Relaxed structures: R-3c Al2O3(01-12) on Pnma BaSi2O5(100)

3 cells of Al2O3(01-12) on 2 of BaSi2O5(100), with [2-1-10] along [001]; the film is strained by −0.2% and −3.5% in the plane and +1.8% along its normal. The learned potential PET-MAD placed the film on the substrate, for up to three pairs of terminations. DFT then relaxed up to 6 Å on each side of the interface, with the rest of the substrate held and the rest of the film rigid, and the same atoms of each slab alone.

The interface (60 Al, 12 Ba, 150 O and 24 Si atoms), relaxed in r2SCAN+rVV10:
246
Lattice="4.5807 0 0 0 15.316 0 0 0 50.4" pbc="T T F"
Ba 3.262 1.917 6.773
Ba 3.262 9.575 6.773
O 1.184 0.407 7.118
O 1.185 3.424 7.121
O 1.184 8.065 7.118
O 1.185 11.082 7.121
O 0.204 5.745 8.093
O 0.204 13.403 8.093
Si 0.653 4.213 8.376
Si 0.653 7.277 8.375
Si 0.653 11.871 8.376
Si 0.653 14.935 8.375
O 3.881 0.405 8.903
O 3.877 3.428 8.902
O 3.881 8.063 8.903
O 3.877 11.086 8.902
O 1.588 4.273 9.727
O 1.592 7.214 9.723
O 1.588 11.931 9.727
O 1.592 14.872 9.723
Si 2.921 0.359 10.226
Si 2.919 3.472 10.226
Si 2.921 8.017 10.226
Si 2.919 11.13 10.226
O 2.478 1.915 10.506
O 2.478 9.573 10.506
O 3.498 4.107 11.547
O 3.498 7.38 11.547
O 3.498 11.765 11.547
O 3.498 15.038 11.547
Ba 0.996 5.743 12.117
Ba 0.996 13.402 12.117
Ba 3.584 1.914 13.292
Ba 3.584 9.572 13.292
O 1.083 0.278 13.863
O 1.083 3.551 13.863
O 1.083 7.936 13.863
O 1.083 11.209 13.863
O 2.148 5.743 14.884
O 2.148 13.402 14.884
Si 1.669 4.201 15.178
Si 1.669 7.286 15.178
Si 1.669 11.859 15.178
Si 1.669 14.944 15.178
O 2.99 0.453 15.674
O 2.99 3.376 15.674
O 2.99 8.111 15.674
O 2.99 11.034 15.674
O 0.7 4.282 16.494
O 0.7 7.205 16.494
O 0.7 11.94 16.494
O 0.7 14.863 16.494
Si 3.959 0.372 16.991
Si 3.959 3.457 16.991
Si 3.959 8.03 16.991
Si 3.959 11.115 16.991
O 4.438 1.914 17.285
O 4.438 9.572 17.285
O 3.373 4.107 18.306
O 3.373 7.38 18.306
O 3.373 11.765 18.306
O 3.373 15.038 18.306
Ba 1.294 5.743 18.876
Ba 1.294 13.402 18.876
Ba 3.287 1.914 20.052
Ba 3.287 9.572 20.052
O 0.947 0.266 20.436
O 1.169 8.02 20.425
O 1.046 3.403 20.935
O 1.61 11.307 20.889
O 0.546 5.83 21.724
Si 0.703 7.459 21.828
Si 0.491 15.042 21.85
O 0.642 13.432 22.017
O 3.488 0.064 22.117
Si 1.063 4.338 22.213
O 3.85 8.145 22.212
Si 1.219 11.919 22.29
O 2.515 4.601 22.935
O 0.055 11.072 23.043
O 1.56 7.791 23.15
O 1.185 0.406 23.155
Si 2.772 0.564 23.528
O 2.355 12.109 23.475
O 3.002 2.144 23.576
O 0.256 3.908 23.579
Si 3.067 8.16 23.66
Si 3.298 3.643 24.042
Si 3.476 11.128 24.195
O 2.892 9.637 24.273
O 3.556 7.107 24.711
O 3.115 15.045 24.811
Ba 1.224 5.996 25.125
Ba 0.754 13.83 25.114
O 2.98 3.996 25.563
O 3.934 11.682 25.614
O 1.565 2.167 27.304
O 0.792 4.775 27.344
O 1.534 7.286 27.344
O 0.736 9.824 27.31
O 1.516 12.463 27.297
Al 2.336 3.811 27.365
Al 4.57 11.478 27.375
O 0.76 14.963 27.35
Al 0.122 1.308 27.784
Al 2.177 8.957 27.768
Al 0.082 6.43 27.907
Al 2.219 14.086 27.872
O 3.193 0.261 28.342
O 3.723 2.797 28.263
O 3.207 5.356 28.291
O 3.685 7.917 28.341
O 3.157 10.455 28.257
O 3.681 13.019 28.284
Al 2.312 1.77 29.085
Al 0.047 4.2 29.073
Al 2.33 6.779 29.13
Al 4.57 9.432 29.076
Al 2.265 11.866 29.059
Al 4.551 14.437 29.131
O 0.73 0.911 29.515
O 1.604 3.447 29.525
O 0.738 6.017 29.55
O 1.57 8.568 29.51
O 0.699 11.118 29.508
O 1.569 13.677 29.533
O 3.02 1.77 30.818
O 3.891 4.319 30.813
O 3.015 6.87 30.83
O 3.866 9.432 30.813
O 2.995 11.979 30.805
O 3.871 14.527 30.831
Al 0.019 0.978 31.205
Al 2.297 3.525 31.193
Al 0.013 6.063 31.224
Al 2.285 8.637 31.199
Al 0.009 11.185 31.184
Al 2.289 13.719 31.215
O 0.886 2.424 31.946
O 1.428 4.979 31.946
O 0.883 7.531 31.937
O 1.419 10.084 31.94
O 0.877 12.637 31.941
O 1.423 15.187 31.936
Al 2.289 1.33 32.665
Al 0.016 3.883 32.664
Al 2.289 6.435 32.665
Al 0.016 8.988 32.664
Al 2.289 11.541 32.665
Al 0.016 14.093 32.664
O 3.884 0.538 33.015
O 3.001 3.09 33.016
O 3.884 5.644 33.015
O 3.001 8.196 33.016
O 3.884 10.749 33.015
O 3.001 13.301 33.016
O 1.593 1.409 34.378
O 0.712 3.962 34.377
O 1.593 6.514 34.378
O 0.712 9.067 34.377
O 1.593 11.619 34.378
O 0.712 14.172 34.377
Al 4.58 0.616 34.728
Al 2.305 3.169 34.728
Al 4.58 5.721 34.728
Al 2.305 8.274 34.728
Al 4.58 10.827 34.728
Al 2.305 13.38 34.728
O 3.712 2.074 35.464
O 3.173 4.627 35.463
O 3.712 7.179 35.464
O 3.173 9.732 35.463
O 3.712 12.284 35.464
O 3.173 14.837 35.463
Al 2.306 0.978 36.199
Al 4.579 3.531 36.2
Al 2.306 6.084 36.199
Al 4.579 8.636 36.2
Al 2.306 11.189 36.199
Al 4.579 13.742 36.2
O 1.594 2.739 36.55
O 1.594 7.845 36.55
O 1.594 12.95 36.55
O 0.711 0.186 36.55
O 0.711 5.291 36.55
O 0.711 10.396 36.55
O 3.002 1.058 37.911
O 3.883 3.609 37.913
O 3.002 6.163 37.911
O 3.883 8.715 37.913
O 3.002 11.268 37.911
O 3.883 13.82 37.913
Al 0.015 0.265 38.262
Al 2.289 2.817 38.263
Al 0.015 5.37 38.262
Al 2.289 7.922 38.263
Al 0.015 10.475 38.262
Al 2.289 13.027 38.263
O 0.883 1.722 38.998
O 1.422 4.275 38.998
O 0.883 6.827 38.998
O 1.422 9.38 38.998
O 0.883 11.933 38.998
O 1.422 14.485 38.998
Al 2.289 0.628 39.732
Al 0.015 3.18 39.732
Al 2.289 5.733 39.732
Al 0.015 8.285 39.732
Al 2.289 10.838 39.732
Al 0.015 13.391 39.732
O 3.009 2.382 40.106
O 3.876 4.934 40.105
O 3.009 7.487 40.106
O 3.876 10.04 40.105
O 3.009 12.592 40.106
O 3.876 15.145 40.105
O 1.586 0.683 41.413
O 0.718 3.236 41.413
O 1.586 5.789 41.413
O 0.718 8.341 41.413
O 1.586 10.894 41.413
O 0.718 13.446 41.413
Al 2.323 2.465 41.839
Al 4.562 5.016 41.839
Al 2.323 7.57 41.839
Al 4.562 10.122 41.839
Al 2.323 12.675 41.839
Al 4.562 15.227 41.839
O 3.706 1.363 42.622
O 3.178 3.916 42.621
O 3.706 6.468 42.622
O 3.178 9.021 42.621
O 3.706 11.573 42.622
O 3.178 14.127 42.621
Al 2.176 0.305 43.178
Al 0.127 2.857 43.178
Al 2.176 5.41 43.178
Al 0.127 7.963 43.178
Al 2.176 10.516 43.178
Al 0.127 13.068 43.178
O 1.573 1.956 43.594
O 0.73 4.508 43.594
O 1.573 7.062 43.594
O 0.73 9.614 43.594
O 1.573 12.167 43.594
O 0.73 14.719 43.594

The strained slab of R-3c Al2O3(01-12) alone (60 Al and 90 O atoms), relaxed in r2SCAN+rVV10:
150
Lattice="4.5807 0 0 0 15.316 0 0 0 30.24" pbc="T T F"
O 1.575 2.206 6.994
O 0.729 4.758 6.994
O 1.574 7.312 6.994
O 0.73 9.864 6.994
O 1.575 12.417 6.994
O 0.73 14.97 6.995
Al 0.126 1.309 7.405
Al 2.178 3.861 7.405
Al 0.126 6.414 7.405
Al 2.179 8.967 7.405
Al 0.126 11.519 7.405
Al 2.178 14.072 7.405
O 3.178 0.249 7.969
O 3.707 2.802 7.968
O 3.178 5.355 7.968
O 3.708 7.907 7.969
O 3.178 10.46 7.969
O 3.707 13.012 7.969
Al 2.32 1.704 8.744
Al 4.564 4.257 8.744
Al 2.32 6.809 8.744
Al 4.565 9.362 8.744
Al 2.32 11.914 8.744
Al 4.564 14.467 8.744
O 0.716 0.934 9.171
O 1.588 3.486 9.171
O 0.716 6.039 9.171
O 1.588 8.592 9.171
O 0.716 11.145 9.171
O 1.588 13.697 9.171
O 3.007 1.782 10.475
O 3.878 4.335 10.475
O 3.007 6.888 10.475
O 3.877 9.441 10.475
O 3.007 11.993 10.475
O 3.877 14.546 10.475
Al 0.014 0.986 10.855
Al 2.29 3.539 10.855
Al 0.014 6.092 10.855
Al 2.29 8.644 10.855
Al 0.014 11.197 10.855
Al 2.29 13.749 10.855
O 0.881 2.443 11.591
O 1.423 4.996 11.591
O 0.881 7.548 11.591
O 1.423 10.101 11.591
O 0.881 12.654 11.591
O 1.423 15.206 11.591
Al 2.289 1.348 12.316
Al 0.015 3.9 12.315
Al 2.289 6.453 12.316
Al 0.015 9.006 12.315
Al 2.289 11.558 12.316
Al 0.015 14.111 12.315
O 3.884 0.556 12.666
O 3.001 3.108 12.667
O 3.884 5.661 12.666
O 3.001 8.213 12.667
O 3.884 10.767 12.666
O 3.001 13.318 12.667
O 1.592 1.426 14.029
O 0.711 3.979 14.028
O 1.592 6.531 14.029
O 0.711 9.085 14.028
O 1.592 11.637 14.029
O 0.711 14.19 14.028
Al 4.579 0.633 14.379
Al 2.305 3.187 14.379
Al 4.579 5.739 14.379
Al 2.305 8.292 14.379
Al 4.579 10.844 14.379
Al 2.305 13.397 14.379
O 3.712 2.091 15.115
O 3.173 4.644 15.114
O 3.712 7.197 15.115
O 3.173 9.749 15.114
O 3.712 12.302 15.115
O 3.173 14.855 15.114
Al 2.305 0.996 15.85
Al 4.579 3.548 15.851
Al 2.305 6.101 15.85
Al 4.579 8.654 15.851
Al 2.305 11.206 15.85
Al 4.579 13.759 15.851
O 0.711 0.203 16.201
O 1.593 2.757 16.201
O 0.711 5.309 16.201
O 1.593 7.862 16.201
O 0.711 10.414 16.201
O 1.593 12.967 16.201
O 3.001 1.075 17.563
O 3.882 3.627 17.564
O 3.001 6.18 17.563
O 3.882 8.732 17.564
O 3.001 11.286 17.563
O 3.882 13.837 17.564
Al 0.014 0.282 17.914
Al 2.289 2.834 17.914
Al 0.014 5.388 17.914
Al 2.289 7.94 17.914
Al 0.014 10.493 17.914
Al 2.289 13.045 17.914
O 0.882 1.74 18.649
O 1.422 4.292 18.649
O 0.882 6.845 18.649
O 1.422 9.398 18.649
O 0.882 11.95 18.649
O 1.422 14.503 18.649
Al 2.288 0.645 19.383
Al 0.015 3.197 19.383
Al 2.288 5.75 19.383
Al 0.015 8.303 19.383
Al 2.288 10.856 19.383
Al 0.015 13.408 19.383
O 3.009 2.399 19.757
O 3.875 4.952 19.757
O 3.009 7.505 19.757
O 3.875 10.057 19.757
O 3.009 12.61 19.757
O 3.875 15.163 19.757
O 1.586 0.701 21.064
O 0.718 3.253 21.064
O 1.586 5.806 21.064
O 0.718 8.358 21.064
O 1.586 10.912 21.064
O 0.718 13.464 21.064
Al 2.322 2.482 21.49
Al 4.561 5.034 21.491
Al 2.322 7.587 21.49
Al 4.561 10.139 21.491
Al 2.322 12.693 21.49
Al 4.561 15.245 21.491
O 3.706 1.38 22.274
O 3.178 3.933 22.272
O 3.706 6.486 22.274
O 3.178 9.039 22.272
O 3.706 11.591 22.274
O 3.178 14.144 22.272
Al 2.176 0.322 22.829
Al 0.127 2.875 22.829
Al 2.176 5.428 22.829
Al 0.127 7.98 22.829
Al 2.176 10.533 22.829
Al 0.127 13.086 22.829
O 1.573 1.974 23.245
O 0.73 4.526 23.245
O 1.573 7.079 23.245
O 0.73 9.631 23.245
O 1.573 12.184 23.245
O 0.73 14.737 23.245
